Relaxed surfaces of SrNb2O6 (P21/c)

Miller indices refer to the conventional cell with roughly a = 7.7 Å, b = 5.6 Å, c = 11.0 Å, beta = 90.4°. A slab's termination, or an adsorbate's site, needn't be the most stable one. Unless it was free, the lattice is the bulk crystal's, which may come from another functional.

A (021) slab (32 Nb, 96 O and 16 Sr atoms), relaxed in r2SCAN:
144
Lattice="7.717 0 0 -0.1216 22.7903 0 0 0 26.0886" pbc="T T F"
O 5.759 8.143 7.114
O 1.9 8.228 7.203
Nb 3.854 8.184 7.809
Nb 7.665 8.187 7.808
O 1.798 22.047 7.812
O 4.049 1.183 7.946
O 7.566 1.217 7.937
Sr 5.717 19.082 7.908
O 5.706 21.755 7.993
Nb -0.107 22.138 8.442
Nb 3.604 22.12 8.45
O 3.569 14.494 8.843
O -0.028 6.813 8.9
O 3.831 6.808 8.9
O 3.967 9.6 8.897
O 7.535 9.607 8.892
O 0.146 14.499 8.85
O 0.013 20.207 8.873
O 3.698 20.213 8.86
O 3.773 17.541 8.987
O -0.071 17.551 8.974
O 4.073 3.989 9.188
O 7.471 3.995 9.204
Sr 5.721 13.358 9.325
Sr 1.864 12.759 9.492
O 1.92 2.233 9.566
Nb 3.905 2.249 9.559
Nb 7.664 2.255 9.571
Sr 1.904 5.26 9.9
O 5.713 15.773 9.966
Nb 3.719 15.947 9.973
Nb -0.039 15.962 9.968
O 5.773 1.833 10.076
O 5.707 19.086 10.207
O 0.02 22.719 10.162
O 3.496 22.705 10.165
Sr 5.767 5.513 10.362
O 1.867 10.308 10.474
O 4.023 12.033 10.526
O 7.418 12.038 10.526
Nb -0.032 19.072 10.526
Nb 3.804 19.051 10.539
O 1.853 15.912 10.587
O 1.858 19.081 10.838
Nb 3.654 9.95 11.02
Nb 7.613 9.944 11.036
O 5.728 9.815 11.116
O 0.258 2.429 11.626
O 3.559 2.437 11.62
O 0.278 8.194 11.587
O 3.455 8.194 11.593
O 3.941 17.451 11.582
O 7.475 17.456 11.563
Sr 5.654 22.511 11.587
O 4.116 14.63 11.701
O 7.323 14.643 11.716
O 0.243 5.333 11.788
O 3.557 5.335 11.785
O 4.09 20.409 11.867
O 7.308 20.411 11.852
Sr 1.911 0.48 12.027
O 1.86 12.928 11.995
Nb -0.049 12.922 12.282
Nb 3.901 12.897 12.299
O 5.752 3.85 12.532
O 5.748 6.937 12.562
O 0.141 10.75 12.731
O 3.594 10.747 12.736
O 5.726 12.541 12.739
Nb 7.557 3.764 12.926
Nb 3.694 3.767 12.965
Sr 1.829 17.152 13.024
Nb 3.962 6.94 13.123
Sr 5.705 16.346 13.065
Nb 0.099 6.943 13.162
O 1.809 20.956 13.35
O 3.94 22.75 13.353
O 7.394 22.747 13.358
O 1.908 3.77 13.526
O 1.905 6.857 13.556
Nb 3.633 20.601 13.789
Nb 7.584 20.575 13.806
Sr 5.746 10.227 14.061
O 5.675 20.57 14.093
O 0.226 13.087 14.237
O 3.445 13.088 14.222
O 4.099 5.372 14.303
O 7.413 5.374 14.301
O 0.212 18.854 14.372
O 3.418 18.867 14.388
O 4.201 2.513 14.495
O 7.378 2.513 14.501
O 4.097 8.27 14.468
O 7.398 8.278 14.462
Sr 1.88 10.986 14.502
O 0.059 16.041 14.525
O 3.594 16.046 14.506
O 1.929 0.892 14.973
Nb 0.043 0.763 15.053
Nb 4.002 0.757 15.069
O 5.677 14.416 15.251
O 5.682 17.585 15.502
O 5.789 0.399 15.614
Nb 3.731 14.446 15.55
Nb 7.567 14.426 15.563
O 0.117 21.46 15.563
O 3.511 21.465 15.562
Sr 1.889 5.194 15.727
O 4.039 10.793 15.923
O 7.514 10.779 15.927
O 1.828 14.412 15.881
O 1.883 8.874 16.013
Nb 7.574 17.535 16.12
Nb 3.816 17.55 16.115
O 1.822 17.724 16.123
Sr 5.752 5.447 16.188
Nb -0.008 8.452 16.518
Nb 3.751 8.458 16.529
O 5.736 8.474 16.523
Sr 5.671 20.738 16.597
Sr 1.813 20.139 16.764
O 0.185 6.712 16.885
O 3.583 6.718 16.9
O 7.605 15.946 17.114
O 3.761 15.957 17.102
O 0.121 1.1 17.196
O 3.689 1.107 17.191
O 3.826 3.899 17.188
O 7.684 3.894 17.189
O 3.837 13.285 17.229
O 7.521 13.29 17.215
O 3.966 19.003 17.246
O 7.389 18.998 17.238
Nb 3.93 11.377 17.639
Nb 7.642 11.359 17.646
O 3.607 9.524 18.143
O 1.829 11.742 18.096
O 0.09 9.49 18.152
Sr 1.818 14.415 18.181
Nb -0.009 2.52 18.28
Nb 3.802 2.523 18.28
O 5.736 11.451 18.277
O 5.756 2.479 18.885
O 1.898 2.564 18.975

A (100) slab (16 Nb, 48 O and 8 Sr atoms), relaxed in r2SCAN with the first 30 atoms held:
72
Lattice="5.6007 0 0 0 11.0459 0 0 0 30.8508" pbc="T T F"
O 0.769 2.34 13.126
O 2.031 7.863 13.126
O 1.225 5.237 13.239
O 1.576 10.76 13.239
Nb 2.656 1.59 13.404
Nb 0.145 7.113 13.404
Nb 5.456 3.933 13.593
Nb 2.945 9.456 13.593
O 4.025 0.286 13.758
O 4.376 5.808 13.758
O 3.569 3.183 13.871
O 4.832 8.706 13.871
O 2.012 1.435 15.417
O 0.184 3.919 15.434
Sr 2.603 5.101 15.427
O 0.789 6.958 15.417
O 2.617 9.441 15.434
Sr 0.197 10.624 15.427
O 3.596 3.191 16.965
O 4.805 8.714 16.965
O 4.03 0.304 17.101
O 4.372 5.827 17.101
Nb 2.612 1.597 17.176
Nb 0.188 7.12 17.176
Nb 5.413 3.969 17.539
Nb 2.988 9.492 17.539
O 1.229 5.262 17.614
O 1.571 10.785 17.614
O 0.796 2.375 17.75
O 2.005 7.898 17.75
O 0.841 6.583 7.593
O 1.974 2.109 7.774
Sr 2.589 4.694 7.874
O 4.539 8.418 9.014
O 3.953 0.137 9.229
O 3.879 3.014 9.205
Nb 0.229 7.015 9.206
O 4.378 5.601 9.296
Nb 2.499 1.491 9.355
O 1.572 10.779 9.743
O 1.241 5.149 9.822
O 1.878 7.977 9.813
Nb 3.084 9.511 9.814
Nb 5.324 3.915 10.058
O 0.842 2.398 10.181
Sr 5.424 0.427 11.492
Sr 2.95 6.103 11.526
O 3.62 9.573 11.545
O 3.016 1.587 11.562
O 5.449 7.086 11.562
O 4.633 4.15 11.702
O 3.096 1.704 19.23
Sr 5.419 0.47 19.275
O 4.847 4.128 19.278
O 5.265 7.221 19.263
O 3.555 9.684 19.313
Sr 2.99 5.854 19.355
Nb 2.69 1.697 20.991
O 1.193 5.455 21.048
Nb 0.118 7.104 21.005
O 1.936 7.997 20.957
O 1.586 10.931 21.035
O 0.913 2.441 21.097
Nb 2.974 9.513 21.453
O 4.033 0.339 21.551
O 4.398 5.879 21.573
O 3.673 3.103 21.679
Nb 5.458 4.079 21.659
O 4.834 8.717 21.795
Sr 0.214 10.616 22.989
O 2.47 9.654 23.181
O 0.204 3.973 23.336

A (013) slab (32 Nb, 96 O and 16 Sr atoms), relaxed in r2SCAN with the first 56 atoms held:
144
Lattice="7.717 0 0 -0.0608 20.1077 0 0 0 29.2698" pbc="T T F"
Sr 1.926 0.073 12.028
O 4.234 4.747 12.233
O 0.231 8.581 12.186
O 3.573 8.585 12.184
O 7.327 4.73 12.255
O 1.896 6.272 12.34
O 7.395 18.947 12.661
O 4.053 18.951 12.659
O 0.36 1.929 13.093
O 3.453 1.957 13.086
O 4.203 13.471 13.107
O 7.296 13.499 13.1
O 0.2 16.588 13.532
O 3.543 16.585 13.535
O 5.761 9.155 13.853
O 0.329 10.698 13.938
O 4.083 6.843 14.009
O 7.426 6.847 14.007
O 3.422 10.681 13.96
Sr 5.73 15.355 14.165
Nb 0.055 8.709 14.346
Nb 4.001 8.737 14.311
O 1.865 18.808 14.345
Sr 5.76 4.972 14.382
O 1.896 8.447 14.547
O 1.865 12.965 14.55
Nb 0.025 18.521 14.505
Nb 3.971 18.477 14.517
O 5.76 2.3 14.723
O 5.73 17.891 14.72
Nb 7.571 12.335 14.764
Nb 3.625 12.379 14.752
Nb 7.601 2.039 14.923
Sr 1.896 5.776 14.888
O 5.73 12.047 14.925
Nb 3.655 2.011 14.959
Sr 1.865 15.501 15.104
O 7.327 0.05 15.332
O 4.234 0.067 15.31
O 0.231 3.901 15.263
O 3.573 3.905 15.261
O 1.896 1.592 15.417
O 4.053 14.271 15.735
O 7.395 14.267 15.738
O 4.203 8.791 16.184
O 7.296 8.819 16.177
O 0.299 17.357 16.17
O 3.392 17.384 16.163
O 0.2 11.908 16.609
O 3.543 11.905 16.611
O 5.761 4.475 16.93
O 0.329 6.018 17.014
O 3.422 6.001 17.037
O 4.083 2.163 17.086
O 7.426 2.167 17.083
Sr 5.73 10.675 17.242
O 0.112 17.247 7.42
O 0.29 0.412 7.465
O 3.6 0.373 7.468
O 3.658 17.185 7.461
O 5.752 2.063 8.195
O 1.923 2.572 8.16
Nb -0.047 18.747 8.328
Nb 3.83 18.7 8.341
O 5.745 19.17 8.366
Nb 3.716 1.891 8.542
Nb 7.626 1.906 8.542
Sr 1.843 16.15 8.874
O 1.892 18.739 8.857
Sr 1.913 4.982 9.207
O 3.998 3.626 9.622
O 7.571 3.633 9.61
O 0.346 6.628 10.016
O 3.44 6.648 10.011
O 0.088 1.077 10.174
O 3.638 1.074 10.188
O 4.164 18.118 10.168
O 7.337 18.124 10.157
O 5.748 13.664 10.703
O 0.245 15.306 10.705
O 3.488 15.293 10.712
O 4.018 11.531 10.939
O 7.457 11.528 10.941
Sr 5.715 19.937 11.117
O 1.877 13.15 11.19
O 1.909 3.223 11.289
Nb 3.951 13.328 11.277
Nb 7.625 13.318 11.287
Sr 5.761 9.693 11.444
O 1.872 17.421 11.433
Nb 3.969 3.121 11.458
Nb 7.702 3.128 11.467
O 5.774 2.436 11.552
O 5.752 7.008 11.638
Nb 3.701 16.944 11.648
Nb 7.663 6.739 11.75
Nb 7.581 16.924 11.654
Nb 3.7 6.724 11.772
Sr 1.894 10.464 11.855
O 5.726 16.596 11.913
Sr 5.762 0.284 17.415
O 1.87 14.26 17.357
Nb -0.007 4.009 17.52
Nb 3.956 4.023 17.498
O 1.904 3.739 17.631
Nb 0.014 13.931 17.615
Nb 3.895 13.911 17.622
O 1.882 8.312 17.718
Sr 1.895 1.055 17.825
Nb 3.687 7.627 17.812
Nb 7.671 7.62 17.803
O 5.723 13.435 17.837
O 5.747 7.525 17.981
Nb -0.029 17.538 17.983
Nb 3.644 17.528 17.992
O 5.719 17.705 18.08
Sr 1.881 10.919 18.153
O 0.138 19.328 18.329
O 3.577 19.325 18.331
O 7.351 15.55 18.564
O 4.108 15.562 18.558
O 1.847 17.192 18.567
O 4.018 9.674 19.081
O 7.568 9.671 19.096
O 0.258 12.731 19.113
O 3.431 12.737 19.101
O 4.216 4.1 19.258
O 7.31 4.12 19.254
O 3.658 7.121 19.648
O 0.085 7.115 19.659
Sr 5.744 5.765 20.063
O 5.703 12.116 20.413
Sr 5.752 14.705 20.396
Nb 0.03 8.841 20.728
Nb 3.94 8.857 20.728
O 1.851 11.686 20.903
Nb 7.642 12.109 20.942
Nb 3.766 12.156 20.928
O 5.733 8.175 21.11
O 1.904 8.684 21.074
O 7.366 10.335 21.805
O 4.056 10.375 21.802
O 7.483 13.608 21.85
O 3.937 13.67 21.809
